Relaxed structures from a DFT study of an O vacancy near the interface of Hf0.5Zr0.5O2/SiO2 on Si(001)

They can include metastable forms and reference structures, such as a clean host or a free molecule. Learned potentials proposed many of the starting structures, and made any amorphous part.

A periodic cell (H4Hf17O129Si122Zr16, charge +2), relaxed in HSE06:
288
Lattice="10.8885 0 0 0 10.8885 0 1.0861 -0.355 38.0228" pbc="T T T"
O 2.854 2.686 0.082
O 8.305 8.085 0.16
Si 4.008 3.829 0.301
Si 1.957 7.021 0.346
Si 9.418 9.267 0.282
Si 1.588 1.708 0.419
Si 4.065 9.335 0.382
Si 7.214 6.931 0.508
Si 7.507 1.806 0.562
Si 9.169 3.575 0.607
Si 0.219 8.14 1.53
Si 2.814 0.014 1.595
Si 5.658 2.762 1.647
Si 8.442 0.011 1.715
Si 2.988 5.444 1.7
Si 5.61 8.161 1.708
Si 0.093 2.751 1.839
Si 8.309 5.367 1.824
Si 4.253 1.353 2.96
Si 9.778 6.789 3.002
Si 1.511 9.515 2.99
Si 6.998 9.549 3.031
Si 1.539 4.143 3.066
Si 4.32 6.782 3.105
Si 9.766 1.282 3.178
Si 6.908 4.085 3.158
Si 5.609 0.01 4.373
Si 2.915 2.722 4.361
Si 8.336 2.692 4.431
Si 0.204 5.481 4.439
Si 2.899 8.174 4.37
Si 8.384 8.159 4.357
Si 5.623 5.454 4.521
Si 0.239 10.826 4.48
Si 6.968 1.347 5.769
Si 1.592 1.362 5.775
Si 4.235 4.066 5.79
Si 9.718 4.082 5.765
Si 1.561 6.836 5.775
Si 7.04 6.826 5.79
Si 4.267 9.53 5.752
Si 9.718 9.49 5.783
Si 2.939 0.01 7.147
Si 8.351 -0.01 7.103
Si 0.204 2.722 7.119
Si 5.627 2.719 7.124
Si 2.902 5.462 7.124
Si 5.65 8.184 7.125
Si 11.083 8.153 7.149
Si 8.379 5.443 7.15
Si 4.304 1.371 8.512
Si 9.707 1.356 8.463
Si 1.552 4.109 8.481
Si 6.989 4.075 8.484
Si 4.286 6.802 8.48
Si 9.734 6.802 8.524
Si 1.559 9.523 8.486
Si 7.017 9.54 8.493
Si 11.049 -0.023 9.815
Si 8.342 2.706 9.839
Si 2.948 2.781 9.825
Si 5.642 5.442 9.847
Si 2.945 8.178 9.843
Si 5.688 0.021 9.858
Si 11.093 5.442 9.873
Si 8.361 8.175 9.866
Si 1.554 1.377 11.06
Si 9.679 4.085 11.184
Si 1.581 6.822 11.207
Si 6.983 6.813 11.208
Si 4.349 9.532 11.188
Si 7.023 1.358 11.275
Si 4.312 4.104 11.259
Si 9.701 9.538 11.255
Si 2.965 0.088 12.387
Si 11.057 2.656 12.42
Si 5.676 2.733 12.643
Si 2.966 5.52 12.592
Si 8.339 5.468 12.561
Si 5.681 8.18 12.621
Si 11.108 8.179 12.566
Si 8.33 -0.035 12.686
Si 1.528 4.045 13.692
Si 1.669 9.612 13.737
Si 4.279 1.315 13.913
Si 9.784 1.33 13.923
Si 9.73 6.824 13.921
Si 7.016 4.126 14.013
Si 4.259 6.918 14.043
Si 7.004 9.483 14.14
Si 2.628 2.526 15.046
Si 10.934 5.186 15.048
Si 0.569 0.201 15.151
Si 8.73 2.982 15.181
Si 3.288 8.779 15.201
Si 5.097 10.404 15.216
Si 5.869 5.774 15.303
Si 8.245 7.859 15.458
O 1.573 1.408 15.602
O 9.843 4.096 15.676
O 7.071 6.776 15.769
H 0.828 5.809 16.139
O 3.064 3.346 16.391
O 8.18 2.229 16.533
H 5.369 -0.057 16.619
O 11.221 10.275 16.565
O 5.158 5.404 16.73
O 2.512 8.671 16.683
O 8.911 8.115 16.963
Si 1.308 9.385 17.516
Si 2.609 3.414 17.93
Si 7.89 2.75 18.024
O 6.496 3.564 17.984
O 10.053 5.957 18.016
O 1.092 4.019 18.084
Si 5.331 4.667 18.135
Si 9.809 7.549 18.189
O 11.244 8.286 18.23
O 9.247 3.516 18.526
O 2.674 1.937 18.564
O 3.841 4.229 18.635
Si 10.527 4.533 18.623
O 1.987 10.279 18.696
O 7.533 1.539 19.017
O 5.938 5.601 19.329
Si 2.073 0.787 19.491
O 9.068 7.785 19.662
O 0.571 1.282 19.899
O 6.679 10.135 20.033
O 10.75 4.77 20.216
Si 7.556 0.599 20.302
O 9.136 0.27 20.552
Si 6.382 5.234 20.832
O 2.939 0.643 20.859
Si 10.423 1.056 21.08
O 7.839 4.625 21.165
Si 9.237 8.027 21.249
Hf 6.026 8.825 21.313
O 5.301 4.196 21.495
O 6.348 6.699 21.556
O 7.08 1.267 21.696
O 3.281 5.821 21.74
O 10.378 9.003 21.684
Zr 9.761 4.519 21.807
O 10.066 2.443 21.927
O 4.185 8.297 22.015
O 9.38 6.63 22.132
O 7.873 8.574 22.057
O 2.861 3.21 22.213
Si 3.91 4.419 22.238
O 1.591 7.76 22.222
O 11.12 0.34 22.373
Si 3.049 7.239 22.452
Hf 3.124 1.11 22.742
O 5.513 10.257 22.655
O 11.297 4.822 23.221
Zr 0.734 9.289 23.171
O 2.642 10.05 23.349
Zr 7.604 6.658 23.352
Hf 6.61 0.887 23.573
O 4.884 1.916 23.636
O 1.622 1.886 23.793
Hf 10.467 1.625 23.946
O 3.867 4.628 23.905
O 6.486 5.038 23.894
O 8.873 4.917 24.025
O 8.431 2.043 24.06
O 3.353 7.237 24.133
O 5.899 7.625 24.141
Hf 1.877 3.881 24.236
Zr 4.485 9.234 24.183
O 11.494 7.885 24.743
O 10.639 -0.162 24.814
Zr 10.438 6.075 24.795
O 8.727 7.476 24.852
Hf 5.051 5.953 25.043
O 6.263 10.198 24.998
Zr 7.544 3.664 25.073
O 3.736 0.356 25.236
O 11.017 3.096 25.34
O 1.395 5.52 25.534
O 6.605 1.729 25.602
Zr 4.568 2.206 25.784
O 2.74 3.052 25.979
O 5.629 4.061 26.012
Hf 2.161 7.358 26.068
O 3.708 8.793 26.117
O 6.711 6.307 26.401
O 3.776 6.063 26.598
O 8.675 9.779 26.626
O 9.805 6.062 26.697
Zr 6.876 -0.219 26.849
Hf 8.325 7.601 26.847
Hf 10.57 10.516 26.836
O 1.495 0.821 26.956
O 8.022 3.758 27.036
O 1.265 9.155 26.974
Zr 3.057 10.492 27.004
O 9.977 1.538 27.227
Hf 0.97 2.762 27.201
O 4.805 0.89 27.454
O 6.564 8.837 27.686
Zr 6.477 4.968 27.928
O 1.905 6.92 28.159
O 9.96 7.94 28.205
O 7.392 1.142 28.343
O 10.44 3.997 28.325
O 2.267 3.828 28.409
Hf 8.909 2.647 28.462
O 4.951 3.629 28.506
Zr 3.35 5.533 28.566
O 8.007 6.177 28.613
Hf 9.934 5.924 28.902
O 5.21 6.408 28.918
O 2.75 9.744 29.013
O 10.644 10.38 28.97
Zr 11.714 8.538 29.061
Zr 5.636 1.876 29.248
O 0.978 1.892 29.451
Hf 5.776 8.319 29.49
O 7.299 3.409 29.567
O 5.438 10.424 29.775
O 3.762 1.471 29.959
Hf 2.447 2.966 30.242
O 11.074 6.986 30.308
O 3.115 5.03 30.499
O 7.321 8.094 30.55
Hf 3.652 10.355 30.626
Zr 11.003 0.475 30.677
O 9.682 2.387 30.672
O 9.427 4.831 30.807
O 4.339 8.421 30.987
O 0.897 9.411 31.013
O 5.704 2.601 31.334
Si 10.348 3.701 31.486
Zr 7.665 3.394 31.571
O 1.036 3.91 31.561
O 1.963 0.868 31.703
Si 7.64 8.362 32.104
O 9.781 0.082 32.214
O 6.916 5.071 32.198
Hf 11.09 8.006 32.207
O 3.362 3.199 32.26
O 2.16 7.092 32.372
O 9.11 7.8 32.361
O 7.405 9.921 32.405
O 7.703 1.673 32.523
Zr 2.679 5.094 32.569
Si 4.766 2.512 32.653
O 3.097 9.8 32.782
Si 8.335 0.254 32.936
O 6.377 7.636 32.949
O 4.283 0.988 32.961
O 9.799 3.496 33.018
Hf 3.865 7.95 33.044
Si 2.724 0.455 33.102
O 4.608 5.934 33.117
Si 6.267 6.012 33.303
O 5.392 3.284 33.93
O 11.11 8.732 34.03
O 1.899 0.77 34.4
O 2.141 5.251 34.428
O 8.26 0.153 34.553
Si 9.977 3.451 34.7
O 7.093 5.841 34.666
O 3.232 7.598 34.86
O 11.477 2.87 35.092
O 9.619 4.963 35.136
O 8.729 2.586 35.216
O 9.148 7.502 35.308
O 3.449 2.544 35.361
Si 1.919 1.956 35.535
Si 5.081 2.782 35.495
Si 2.255 6.458 35.534
Si 10.63 8.19 35.481
Si 7.811 1.297 35.615
O 6.187 1.574 35.579
Si 8.463 6.053 35.558
O 11.664 7.003 35.837
O 5.409 3.806 36.698
O 10.719 9.275 36.69
O 2.763 5.878 36.943
O 1.843 1.273 36.981
O 8.21 0.854 37.087
O 7.948 5.891 37.068
H 5.79 9.556 37.187
H 10.67 3.642 37.269
O 4.074 7.844 37.897

A periodic cell (H4Hf17O129Si122Zr16, charge +1, net moment 1 μB), relaxed in HSE06:
288
Lattice="10.8885 0 0 0 10.8885 0 1.0861 -0.355 38.0228" pbc="T T T"
O 2.847 2.699 0.107
O 8.305 8.1 0.188
Si 4.001 3.843 0.297
Si 1.97 7.024 0.342
Si 9.427 9.274 0.265
Si 1.577 1.717 0.401
Si 4.075 9.349 0.389
Si 7.501 1.814 0.531
Si 7.228 6.927 0.505
Si 9.17 3.582 0.594
Si 0.225 8.144 1.52
Si 2.812 0.028 1.59
Si 5.66 2.771 1.635
Si 8.443 0.022 1.694
Si 2.99 5.452 1.709
Si 5.618 8.161 1.704
Si 0.088 2.755 1.833
Si 8.318 5.368 1.828
Si 4.256 1.363 2.954
Si 9.787 6.795 3
Si 1.513 9.52 2.983
Si 7.006 9.556 3.019
Si 1.538 4.145 3.064
Si 4.324 6.79 3.107
Si 9.76 1.288 3.17
Si 6.91 4.086 3.154
Si 5.613 0.015 4.365
Si 2.917 2.728 4.358
Si 8.336 2.696 4.431
Si 0.207 5.485 4.439
Si 2.902 8.182 4.369
Si 8.389 8.165 4.352
Si 5.627 5.458 4.52
Si 0.238 10.831 4.472
Si 6.968 1.35 5.768
Si 1.592 1.366 5.771
Si 4.237 4.072 5.79
Si 9.719 4.087 5.765
Si 1.564 6.84 5.775
Si 7.044 6.832 5.787
Si 4.271 9.537 5.75
Si 9.721 9.495 5.781
Si 2.94 0.016 7.145
Si 8.352 -0.007 7.104
Si 0.206 2.727 7.119
Si 5.628 2.724 7.125
Si 2.904 5.467 7.127
Si 5.653 8.189 7.124
Si 11.085 8.158 7.149
Si 8.381 5.449 7.151
Si 4.304 1.378 8.514
Si 9.709 1.361 8.464
Si 1.553 4.113 8.483
Si 6.991 4.08 8.486
Si 4.289 6.808 8.482
Si 9.736 6.807 8.527
Si 1.562 9.528 8.487
Si 7.019 9.544 8.496
Si 11.051 -0.019 9.818
Si 8.345 2.71 9.842
Si 2.949 2.786 9.831
Si 5.644 5.447 9.85
Si 2.947 8.183 9.845
Si 5.688 0.027 9.86
Si 11.094 5.445 9.877
Si 8.363 8.178 9.871
Si 1.555 1.381 11.067
Si 9.681 4.087 11.191
Si 1.583 6.826 11.21
Si 6.984 6.815 11.215
Si 4.349 9.539 11.191
Si 7.025 1.364 11.279
Si 4.314 4.111 11.265
Si 9.704 9.542 11.259
Si 2.963 0.09 12.396
Si 11.06 2.66 12.432
Si 5.679 2.739 12.65
Si 2.968 5.527 12.599
Si 8.337 5.466 12.571
Si 5.681 8.187 12.623
Si 11.111 8.182 12.572
Si 8.332 -0.031 12.69
Si 1.534 4.05 13.703
Si 1.668 9.615 13.75
Si 4.28 1.32 13.918
Si 9.783 1.332 13.934
Si 9.732 6.824 13.924
Si 7.015 4.127 14.031
Si 4.259 6.931 14.047
Si 7.009 9.486 14.144
Si 2.634 2.532 15.061
Si 10.934 5.188 15.056
Si 0.568 0.203 15.166
Si 8.729 2.976 15.201
Si 3.29 8.792 15.218
Si 5.104 10.411 15.22
Si 5.864 5.786 15.311
Si 8.252 7.861 15.463
O 1.573 1.413 15.598
O 9.843 4.097 15.675
O 7.074 6.78 15.769
H 0.828 5.814 16.145
O 3.066 3.333 16.412
H 5.38 -0.046 16.621
O 8.197 2.217 16.554
O 11.231 10.291 16.586
O 5.131 5.437 16.728
O 2.523 8.701 16.703
O 8.926 8.12 16.957
Si 1.32 9.408 17.548
O 6.503 3.602 17.919
Si 7.884 2.77 18.037
Si 2.611 3.413 17.956
O 10.068 5.968 18.017
O 1.093 4.022 18.089
Si 5.331 4.689 18.13
Si 9.817 7.559 18.198
O 11.252 8.298 18.237
O 9.246 3.534 18.524
O 2.68 1.945 18.607
O 3.847 4.239 18.636
Si 10.531 4.544 18.641
O 1.994 10.298 18.729
O 7.479 1.6 19.056
O 5.95 5.616 19.314
Si 2.087 0.8 19.553
O 9.061 7.802 19.652
O 0.58 1.293 19.938
O 6.655 10.172 20.043
O 10.754 4.781 20.226
Si 7.537 0.632 20.328
O 9.126 0.305 20.51
Si 6.383 5.27 20.829
O 2.949 0.655 20.916
Si 10.4 1.073 21.095
O 7.837 4.651 21.151
Si 9.236 8.053 21.243
Hf 6.015 8.876 21.349
O 5.292 4.238 21.479
O 6.354 6.746 21.526
O 10.392 9.018 21.649
O 7.089 1.268 21.738
O 3.265 5.846 21.709
Zr 9.756 4.533 21.825
O 10.043 2.462 21.934
O 4.171 8.323 21.984
O 9.376 6.653 22.118
O 7.881 8.615 22.055
O 2.876 3.221 22.227
Si 3.901 4.452 22.231
O 1.586 7.792 22.207
O 11.051 0.342 22.395
Si 3.042 7.264 22.432
O 5.44 10.325 22.667
Hf 3.184 1.136 22.814
O 11.299 4.816 23.222
Zr 0.723 9.308 23.174
Zr 7.605 6.693 23.345
O 2.627 10.07 23.394
Hf 6.572 0.915 23.627
O 4.905 1.984 23.687
O 1.614 1.881 23.78
O 6.485 5.085 23.848
O 3.847 4.693 23.884
Hf 10.456 1.63 23.97
O 8.871 4.92 23.998
O 8.411 2.058 24.079
O 3.347 7.267 24.112
O 5.893 7.664 24.108
Hf 1.895 3.87 24.244
Zr 4.468 9.263 24.203
O 11.484 7.881 24.724
O 10.633 -0.16 24.825
Zr 10.436 6.067 24.793
O 8.728 7.471 24.849
Zr 7.534 3.683 25.042
Hf 5.044 5.984 25.013
O 6.279 10.185 24.989
O 3.775 0.393 25.287
O 11.026 3.095 25.348
O 1.396 5.522 25.526
O 6.6 1.712 25.672
O 5.635 4.095 25.919
Zr 4.614 2.243 26.046
O 2.748 3.046 25.97
Hf 2.151 7.357 26.046
O 3.708 8.776 26.112
O 6.705 6.281 26.37
O 3.772 6.056 26.585
O 8.674 9.744 26.626
O 9.799 6.035 26.683
Hf 8.31 7.582 26.852
Hf 10.557 10.497 26.851
Zr 6.861 10.629 26.86
O 1.501 0.799 26.96
O 8.018 3.732 27.007
O 1.25 9.133 26.969
Zr 3.049 10.455 27.019
O 9.982 1.524 27.222
Hf 0.972 2.733 27.212
O 4.861 0.692 27.519
O 6.561 8.778 27.686
Zr 6.447 4.896 27.863
O 1.875 6.913 28.127
O 5.028 3.272 28.166
O 9.918 7.908 28.213
O 10.447 3.966 28.313
O 7.446 1.063 28.366
O 2.314 3.772 28.398
Hf 8.899 2.613 28.466
Zr 3.264 5.547 28.56
O 7.965 6.128 28.572
Hf 9.902 5.885 28.883
O 5.189 6.283 28.91
O 2.754 9.683 29.016
O 10.629 10.349 28.971
Zr 11.678 8.512 29.081
Zr 5.68 1.725 29.3
O 0.994 1.833 29.452
O 7.237 3.374 29.53
Hf 5.794 8.222 29.495
O 5.487 10.375 29.817
O 3.779 1.41 29.971
O 11.088 6.903 30.248
Hf 2.454 2.914 30.261
O 3.079 5 30.469
O 9.626 2.351 30.603
O 7.34 8.016 30.55
Hf 3.672 10.285 30.632
Zr 11.026 0.413 30.704
O 9.359 4.788 30.752
O 4.389 8.365 30.965
O 11.742 9.331 31.022
O 5.605 2.732 31.321
Si 10.282 3.655 31.428
Zr 7.595 3.419 31.54
O 0.969 3.791 31.469
O 1.994 0.803 31.701
Si 7.68 8.334 32.095
O 6.955 5.107 32.217
Hf 11.12 7.81 32.234
O 9.803 0.181 32.258
O 3.241 3.253 32.297
O 2.294 7.204 32.313
O 7.473 9.909 32.326
O 7.621 1.662 32.44
O 9.129 7.747 32.367
Zr 2.362 5.171 32.502
Si 4.678 2.641 32.659
O 3.252 9.825 32.778
Si 8.317 0.281 32.894
O 4.297 1.096 32.999
O 9.759 3.463 32.975
O 6.436 7.659 32.987
Si 2.789 0.455 33.101
Hf 3.96 7.913 33.084
O 4.657 5.973 33.18
Si 6.283 6.027 33.332
O 5.366 3.367 33.937
O 11.154 8.65 34.026
O 1.938 0.749 34.397
O 2.162 5.279 34.441
O 8.185 0.178 34.512
Si 9.973 3.438 34.648
O 7.12 5.836 34.693
O 3.24 7.638 34.895
O 11.467 2.847 35.052
O 9.645 4.945 35.121
O 8.723 2.589 35.193
O 9.181 7.485 35.34
O 3.436 2.572 35.383
Si 1.919 1.952 35.505
Si 5.061 2.836 35.479
Si 2.288 6.472 35.54
Si 10.671 8.161 35.483
Si 7.78 1.32 35.585
O 6.166 1.628 35.579
Si 8.497 6.036 35.555
O 11.703 7.003 35.931
O 5.39 3.837 36.71
O 10.723 9.276 36.681
O 2.813 5.874 36.95
O 1.833 1.288 36.97
O 8.19 0.869 37.061
O 7.996 5.863 37.078
H 5.802 9.571 37.198
H 10.689 3.659 37.266
O 4.084 7.859 37.921

A periodic cell (H4Hf17O129Si122Zr16), relaxed in HSE06:
288
Lattice="10.8885 0 0 0 10.8885 0 1.0861 -0.355 38.0228" pbc="T T T"
O 2.86 2.723 0.156
O 8.31 8.119 0.215
Si 4.033 3.852 0.291
Si 9.449 9.278 0.257
Si 1.595 1.733 0.42
Si 2.002 7.049 0.358
Si 4.098 9.387 0.426
Si 7.196 6.978 0.513
Si 7.52 1.821 0.583
Si 9.185 3.59 0.63
Si 0.24 8.154 1.528
Si 2.824 0.054 1.62
Si 8.479 0.026 1.715
Si 5.673 2.787 1.662
Si 3.024 5.466 1.713
Si 8.307 5.396 1.813
Si 5.627 8.201 1.755
Si 0.106 2.765 1.86
Si 4.271 1.382 2.98
Si 9.789 6.807 2.997
Si 1.524 9.532 2.997
Si 1.563 4.164 3.072
Si 4.336 6.804 3.13
Si 7.032 9.581 3.051
Si 9.783 1.296 3.195
Si 6.924 4.11 3.166
Si 5.628 0.034 4.387
Si 2.929 2.745 4.377
Si 8.349 2.71 4.439
Si 0.215 5.497 4.439
Si 2.908 8.193 4.385
Si 8.405 8.175 4.369
Si 5.641 5.472 4.539
Si 0.255 10.838 4.494
Si 1.606 1.377 5.787
Si 6.981 1.369 5.784
Si 4.249 4.085 5.806
Si 9.733 4.098 5.772
Si 7.058 6.844 5.803
Si 1.567 6.851 5.784
Si 4.283 9.547 5.762
Si 9.733 9.504 5.799
Si 8.361 0.004 7.115
Si 0.213 2.735 7.129
Si 5.637 2.735 7.14
Si 2.909 5.478 7.136
Si 5.661 8.198 7.136
Si 2.951 0.024 7.158
Si 8.393 5.456 7.161
Si 0.204 8.165 7.165
Si 4.314 1.385 8.525
Si 9.716 1.369 8.475
Si 1.56 4.121 8.492
Si 7 4.089 8.498
Si 4.294 6.816 8.491
Si 9.743 6.812 8.538
Si 1.57 9.535 8.498
Si 7.026 9.553 8.505
Si 11.056 -0.014 9.827
Si 2.954 2.791 9.837
Si 5.694 0.031 9.87
Si 8.348 2.714 9.852
Si 11.098 5.448 9.886
Si 5.648 5.453 9.859
Si 2.952 8.188 9.856
Si 8.367 8.183 9.878
Si 1.56 1.386 11.073
Si 9.684 4.091 11.198
Si 1.586 6.828 11.217
Si 6.987 6.821 11.222
Si 4.355 9.541 11.201
Si 7.027 1.366 11.288
Si 4.317 4.113 11.272
Si 9.707 9.544 11.265
Si 2.967 0.094 12.401
Si 11.061 2.661 12.435
Si 2.968 5.525 12.606
Si 8.338 5.469 12.575
Si 5.682 8.186 12.634
Si 11.11 8.181 12.576
Si 8.331 -0.033 12.695
Si 5.677 2.738 12.657
Si 1.532 4.049 13.708
Si 1.67 9.614 13.745
Si 4.279 1.32 13.928
Si 9.784 1.33 13.931
Si 9.731 6.824 13.93
Si 7.012 4.129 14.03
Si 4.258 6.926 14.055
Si 7.007 9.485 14.153
Si 2.626 2.528 15.067
Si 10.933 5.187 15.063
Si 0.562 0.193 15.162
Si 8.723 2.973 15.194
Si 3.284 8.785 15.218
Si 5.099 10.407 15.229
Si 5.857 5.774 15.323
Si 8.247 7.855 15.469
O 1.567 1.402 15.594
O 9.839 4.092 15.663
O 7.065 6.776 15.764
H 0.827 5.809 16.153
O 3.046 3.334 16.413
O 8.177 2.208 16.53
H 5.375 -0.052 16.629
O 11.215 10.267 16.568
O 5.133 5.415 16.737
O 2.504 8.678 16.689
O 8.917 8.108 16.956
Si 1.3 9.385 17.54
O 6.48 3.56 17.918
Si 7.868 2.737 18.028
Si 2.587 3.4 17.962
O 10.047 5.945 18.007
O 1.072 4.01 18.086
Si 5.32 4.66 18.143
Si 9.8 7.534 18.204
O 11.237 8.272 18.222
O 9.228 3.508 18.501
O 2.654 1.923 18.586
O 3.829 4.22 18.635
Si 10.507 4.524 18.653
O 1.978 10.282 18.703
O 7.478 1.532 19.004
O 5.94 5.579 19.322
Si 2.064 0.778 19.543
O 9.035 7.779 19.641
O 11.447 1.264 19.922
O 6.653 10.116 20.013
O 10.724 4.758 20.228
Si 7.528 0.579 20.295
O 9.118 0.273 20.494
Si 6.382 5.224 20.841
O 2.934 0.619 20.889
Si 10.388 1.042 21.095
O 7.83 4.583 21.122
Si 9.215 8.021 21.24
Hf 6.004 8.828 21.339
O 5.289 4.192 21.485
O 6.369 6.7 21.531
O 10.391 8.972 21.617
O 7.067 1.244 21.683
O 3.266 5.79 21.722
Zr 9.733 4.495 21.849
O 10.041 2.432 21.927
O 4.159 8.265 21.943
O 9.34 6.618 22.097
O 7.871 8.599 22.052
O 2.864 3.177 22.214
Si 3.899 4.398 22.247
O 1.568 7.717 22.207
O 11.04 0.302 22.383
Si 3.033 7.215 22.431
O 5.436 10.281 22.633
Hf 3.143 1.072 22.802
O 11.295 4.812 23.198
Zr 0.704 9.251 23.168
O 2.599 9.999 23.32
Zr 7.598 6.666 23.372
Hf 6.588 0.879 23.579
O 4.888 1.944 23.623
O 1.599 1.847 23.771
O 3.85 4.624 23.901
O 6.479 5.047 23.869
Hf 10.445 1.574 23.989
O 8.417 2.002 24.048
O 8.866 4.9 23.98
O 3.356 7.231 24.102
O 5.889 7.636 24.103
Hf 1.858 3.852 24.233
Zr 4.448 9.225 24.183
O 11.483 7.851 24.728
O 10.639 -0.23 24.8
Zr 10.435 6.045 24.797
O 8.736 7.465 24.844
Hf 5.052 5.947 25.041
O 6.248 10.182 24.954
O 3.715 0.342 25.144
Zr 7.514 3.641 25.072
O 11.012 3.087 25.316
O 1.395 5.499 25.514
O 6.58 1.707 25.578
Zr 4.547 2.209 25.791
O 2.715 3.033 25.965
O 5.595 4.042 25.973
Hf 2.163 7.334 26.077
O 3.712 8.787 26.094
O 6.715 6.287 26.38
O 3.774 6.054 26.57
O 8.636 9.756 26.607
O 9.793 6.011 26.671
Zr 6.838 -0.243 26.825
Hf 10.546 10.456 26.846
O 1.474 0.793 26.939
Hf 8.318 7.583 26.858
O 1.277 9.129 26.95
O 7.993 3.76 26.972
Zr 3.034 10.484 26.987
O 9.949 1.479 27.122
Hf 0.935 2.73 27.218
O 4.721 0.894 27.414
O 6.526 8.818 27.646
Zr 6.513 4.936 27.951
O 1.933 6.897 28.125
O 9.968 7.909 28.146
O 7.276 1.156 28.245
O 10.392 3.921 28.26
O 2.237 3.777 28.418
Hf 8.877 2.511 28.46
O 4.935 3.662 28.496
Zr 3.37 5.473 28.558
O 8.022 6.19 28.61
Hf 9.949 5.843 28.853
O 5.215 6.411 28.914
O 10.625 10.333 28.933
O 2.757 9.737 28.982
Zr 11.71 8.508 29.062
Zr 5.622 1.909 29.288
O 0.907 1.876 29.464
O 7.325 3.493 29.495
Hf 5.77 8.334 29.472
O 5.412 10.468 29.725
O 3.742 1.53 29.973
O 11.104 6.891 30.202
O 9.26 1.864 30.338
Hf 2.333 2.973 30.309
O 3.003 5.078 30.457
O 7.364 8.217 30.483
Hf 3.628 10.388 30.601
Zr 10.874 0.479 30.663
O 9.582 4.708 30.808
O 4.395 8.474 30.983
O 11.72 9.317 30.99
O 5.887 2.489 31.337
Zr 8.012 3.296 31.501
O 1.964 0.856 31.685
O 1.08 3.853 31.756
Si 7.704 8.412 32.046
Si 10.638 4.816 32.086
O 3.52 3.314 32.161
O 7.071 4.957 32.176
Hf 11.137 7.783 32.2
O 2.34 7.155 32.343
O 9.151 7.806 32.295
O 9.906 0.119 32.39
O 7.5 9.965 32.417
Si 4.867 2.553 32.597
Zr 2.628 5.138 32.551
O 7.872 1.745 32.718
O 3.181 9.829 32.781
O 6.486 7.61 32.867
Si 8.435 0.271 33.023
O 4.284 1.071 32.965
Hf 4.003 7.956 33.028
Si 2.749 0.475 33.077
O 9.825 3.739 33.146
O 4.724 5.95 33.066
Si 6.382 5.959 33.2
O 5.435 3.295 33.933
O 11.183 8.614 34.007
O 1.937 0.799 34.396
O 2.284 5.259 34.48
O 8.268 0.095 34.642
O 7.176 5.845 34.617
Si 10.005 3.492 34.787
O 3.35 7.63 34.88
O 11.516 2.902 35.166
O 8.81 2.545 35.289
O 3.488 2.554 35.416
O 9.637 4.939 35.411
O 9.221 7.48 35.355
Si 1.956 1.971 35.529
Si 5.117 2.797 35.468
Si 2.38 6.487 35.534
Si 10.719 8.14 35.466
Si 7.839 1.289 35.639
O 6.22 1.591 35.616
Si 8.469 6.067 35.588
O 11.786 7.011 35.914
O 5.435 3.807 36.709
O 10.763 9.254 36.68
O 1.876 1.277 36.992
O 2.879 5.906 36.968
O 8.194 0.854 37.141
O 7.847 6.006 37.085
H 5.838 9.608 37.243
H 10.743 3.645 37.316
O 4.106 7.9 37.965
